Relaxed crystal structures

SiP2 (Pa-3), relaxed in PBE:
{"group": "Pa-3", "cell": {"a": 5.743}, "sites": [["Si", "4a", 0, 0, 0], ["P", "8c", 0.3909, 0.3909, 0.3909]]}

TiP (P63/mmc), relaxed in PBE:
{"group": "P6_3/mmc", "cell": {"a": 3.498, "c": 11.712}, "sites": [["Ti", "4f", "1/3", "2/3", 0.1164], ["P", "2a", 0, 0, 0], ["P", "2d", "1/3", "2/3", 0.75]]}

CrP4 (C2/c), relaxed in PBE:
{"group": "C2/c", "cell": {"a": 5.2, "b": 10.757, "c": 5.723, "beta": 110.42}, "sites": [["Cr", "4e", 0, 0.9399, 0.25], ["P", "8f", 0.2282, 0.4106, 0.824], ["P", "8f", 0.2729, 0.7816, 0.191]]}

Ti3B8P6 (P-3m1), relaxed in PBE:
{"group": "P-3m1", "cell": {"a": 3.161, "c": 22.254}, "sites": [["Ti", "1a", 0, 0, 0], ["Ti", "2c", 0, 0, 0.1412], ["B", "2d", "1/3", "2/3", 0.0698], ["B", "2d", "1/3", "2/3", 0.927], ["P", "2d", "1/3", "2/3", 0.2153], ["B", "2d", "1/3", "2/3", 0.3023], ["P", "2d", "1/3", "2/3", 0.6682], ["B", "2d", "1/3", "2/3", 0.5791], ["P", "2c", 0, 0, 0.4493]]}

BP (Fm-3m), relaxed in PBE:
{"group": "Fm-3m", "cell": {"a": 4.321}, "sites": [["B", "4a", 0, 0, 0], ["P", "4b", 0.5, 0.5, 0.5]]}

BeB5P3 (P3m1), relaxed in PBE:
{"group": "P3m1", "cell": {"a": 3.168, "c": 10.487}, "sites": [["B", "1a", 0, 0, 0], ["B", "1b", "1/3", "2/3", 0.0585], ["Be", "1c", "2/3", "1/3", 0.0807], ["B", "1b", "1/3", "2/3", 0.2398], ["P", "1a", 0, 0, 0.309], ["B", "1a", 0, 0, 0.4958], ["P", "1c", "2/3", "1/3", 0.5598], ["B", "1c", "2/3", "1/3", 0.7491], ["P", "1a", 0, 0, 0.813]]}

CoP2 (Pnnm), no spin, relaxed in PBE:
{"group": "Pnnm", "cell": {"a": 4.773, "b": 5.557, "c": 2.967}, "sites": [["Co", "2a", 0, 0, 0], ["P", "4g", 0.1792, 0.3705, 0]]}
